Relaxed structures: I4/mmm NbPd3(112) on P-3m1 BaMg2Sb2(0001)

3 cells of NbPd3(112) on 4 of BaMg2Sb2(0001), with [11-1] along [11-20]; the film is strained by +0.1% and −1.6% in the plane and +0.8% along its normal. The learned potential PET-MAD placed the film on the substrate, for up to three pairs of terminations. DFT then relaxed up to 6 Å on each side of the interface, with the rest of the substrate held and the rest of the film rigid, and the same atoms of each slab alone.

The interface (12 Ba, 24 Mg, 18 Nb, 54 Pd and 24 Sb atoms), relaxed in r2SCAN+rVV10:
132
Lattice="4.7759 0 0 0 16.5441 0 0 0 50.4" pbc="T T F"
Mg 2.384 1.381 7.509
Mg 4.771 5.517 7.509
Mg 2.384 9.653 7.509
Mg 4.771 13.789 7.509
Sb 4.774 2.758 8.042
Sb 2.386 6.894 8.042
Sb 4.774 11.03 8.042
Sb 2.386 15.166 8.042
Ba 0.001 0.003 10.346
Ba 2.389 4.139 10.346
Ba 0.001 8.275 10.346
Ba 2.389 12.412 10.346
Sb 2.388 1.379 12.529
Sb 0 5.515 12.529
Sb 2.388 9.651 12.529
Sb 0 13.787 12.529
Mg 0 2.757 13.406
Mg 2.388 6.893 13.406
Mg 0 11.029 13.406
Mg 2.388 15.165 13.406
Mg 2.388 1.379 15.425
Mg 0 5.515 15.425
Mg 2.388 9.651 15.425
Mg 0 13.787 15.425
Sb 0 2.757 16.302
Sb 2.388 6.893 16.302
Sb 0 11.029 16.302
Sb 2.388 15.165 16.302
Ba 0 0 18.49
Ba 2.388 4.136 18.49
Ba 0 8.272 18.49
Ba 2.388 12.408 18.49
Sb 2.388 1.379 20.678
Sb 0 5.515 20.678
Sb 2.388 9.651 20.678
Sb 0 13.787 20.678
Mg 0 2.757 21.555
Mg 2.388 6.893 21.555
Mg 0 11.029 21.555
Mg 2.388 15.165 21.555
Mg 2.388 1.379 23.573
Mg 0 5.515 23.573
Mg 2.388 9.651 23.573
Mg 0 13.787 23.573
Sb 0 2.757 24.451
Sb 2.388 6.893 24.451
Sb 0 11.029 24.451
Sb 2.388 15.165 24.451
Ba 2.345 12.42 26.549
Ba 4.775 0.019 26.584
Ba 2.454 4.137 26.635
Ba 0.026 8.255 26.677
Sb 4.619 13.876 28.773
Sb 0.037 5.438 28.936
Sb 2.556 1.335 29.041
Sb 2.45 9.676 28.975
Mg 0.189 2.693 29.255
Mg 0.067 11.192 29.306
Mg 2.203 15.111 29.254
Mg 2.436 6.881 29.396
Pd 1.645 0.009 31.415
Pd 4.005 1.391 31.421
Pd 1.603 11.001 31.441
Pd 1.586 13.766 31.44
Pd 1.657 2.799 31.468
Pd 1.575 5.527 31.484
Pd 3.985 6.923 31.502
Pd 1.578 8.311 31.486
Pd 3.958 12.445 31.457
Nb 3.947 4.218 31.621
Nb 4.077 15.16 31.596
Nb 3.942 9.626 31.666
Nb 2.475 1.391 33.724
Pd 0.056 2.77 33.746
Nb 2.456 6.91 33.724
Nb 2.467 12.431 33.693
Pd 2.433 15.195 33.714
Pd 0.073 0.033 33.751
Pd 2.421 4.138 33.772
Pd 0.05 5.521 33.795
Pd 0.072 8.279 33.811
Pd 2.449 9.676 33.785
Pd 0.078 11.057 33.768
Pd 0.061 13.812 33.774
Pd 3.292 0.017 36.019
Pd 0.914 1.395 36.033
Pd 3.292 2.769 36.026
Pd 3.282 5.528 36.041
Pd 3.286 8.288 36.049
Pd 3.293 11.055 36.037
Pd 0.907 12.434 36.045
Pd 3.285 13.812 36.025
Nb 0.896 4.153 36.077
Pd 0.902 6.903 36.057
Nb 0.892 9.673 36.078
Nb 0.899 15.181 36.069
Pd 1.755 0.021 38.308
Nb 4.142 1.397 38.308
Pd 1.754 2.772 38.308
Pd 4.142 4.154 38.308
Pd 1.755 5.535 38.308
Nb 4.142 6.911 38.308
Pd 1.754 8.287 38.308
Pd 4.142 9.669 38.308
Pd 1.755 11.05 38.308
Nb 4.142 12.426 38.308
Pd 1.754 13.802 38.308
Pd 4.142 15.183 38.308
Pd 0.205 0.014 40.567
Pd 2.611 1.395 40.587
Pd 0.206 2.778 40.566
Pd 0.205 5.529 40.567
Pd 2.611 6.91 40.587
Pd 0.206 8.293 40.566
Pd 0.205 11.044 40.567
Pd 2.611 12.425 40.587
Pd 0.206 13.807 40.566
Nb 2.577 4.153 40.674
Nb 2.577 9.668 40.674
Nb 2.577 15.182 40.674
Nb 1.071 1.399 42.684
Nb 1.071 6.914 42.684
Nb 1.071 12.429 42.684
Pd 3.404 0.019 42.858
Pd 3.403 2.779 42.853
Pd 1.043 4.154 42.918
Pd 3.404 5.534 42.858
Pd 3.403 8.294 42.853
Pd 1.043 9.669 42.918
Pd 3.404 11.048 42.858
Pd 3.403 13.809 42.853
Pd 1.043 15.184 42.918

The strained slab of I4/mmm NbPd3(112) alone (18 Nb and 54 Pd atoms), relaxed in r2SCAN+rVV10:
72
Lattice="4.7759 0 0 0 16.5441 0 0 0 25.6" pbc="T T F"
Pd 1.673 0.038 7.115
Pd 4.021 1.4 7.052
Pd 1.673 2.763 7.115
Pd 1.673 5.552 7.115
Pd 4.021 6.915 7.052
Pd 1.673 8.278 7.115
Pd 1.673 11.067 7.115
Pd 4.021 12.43 7.052
Pd 1.673 13.793 7.115
Nb 4.034 4.158 7.283
Nb 4.034 9.673 7.282
Nb 4.034 15.188 7.282
Nb 2.502 1.401 9.286
Nb 2.502 6.916 9.286
Nb 2.502 12.43 9.286
Pd 0.088 0.029 9.409
Pd 0.088 2.772 9.409
Pd 2.473 4.158 9.391
Pd 0.088 5.544 9.409
Pd 0.088 8.287 9.409
Pd 2.473 9.673 9.391
Pd 0.088 11.059 9.409
Pd 0.088 13.801 9.409
Pd 2.473 15.187 9.391
Pd 3.325 0.026 11.663
Pd 0.946 1.401 11.669
Pd 3.325 2.776 11.663
Nb 0.936 4.158 11.692
Pd 3.325 5.54 11.663
Pd 0.946 6.915 11.669
Pd 3.326 8.29 11.663
Nb 0.936 9.673 11.692
Pd 3.325 11.055 11.663
Pd 0.946 12.43 11.669
Pd 3.326 13.805 11.663
Nb 0.936 15.187 11.692
Pd 1.797 0.025 13.931
Nb 4.184 1.401 13.931
Pd 1.796 2.777 13.931
Pd 4.184 4.158 13.931
Pd 1.797 5.54 13.931
Nb 4.184 6.915 13.931
Pd 1.796 8.291 13.931
Pd 4.184 9.673 13.931
Pd 1.797 11.054 13.931
Nb 4.184 12.43 13.931
Pd 1.796 13.806 13.931
Pd 4.184 15.188 13.931
Pd 0.247 0.019 16.191
Pd 2.654 1.4 16.21
Pd 0.248 2.782 16.19
Pd 0.247 5.533 16.191
Pd 2.654 6.914 16.21
Pd 0.248 8.297 16.19
Pd 0.247 11.048 16.191
Pd 2.654 12.429 16.21
Pd 0.248 13.812 16.19
Nb 2.619 4.157 16.297
Nb 2.619 9.672 16.297
Nb 2.619 15.187 16.297
Nb 1.113 1.403 18.308
Nb 1.113 6.918 18.308
Nb 1.113 12.433 18.308
Pd 3.446 0.023 18.481
Pd 3.445 2.784 18.477
Pd 1.085 4.159 18.541
Pd 3.446 5.538 18.481
Pd 3.445 8.298 18.477
Pd 1.085 9.673 18.541
Pd 3.446 11.053 18.481
Pd 3.445 13.813 18.477
Pd 1.085 15.188 18.541
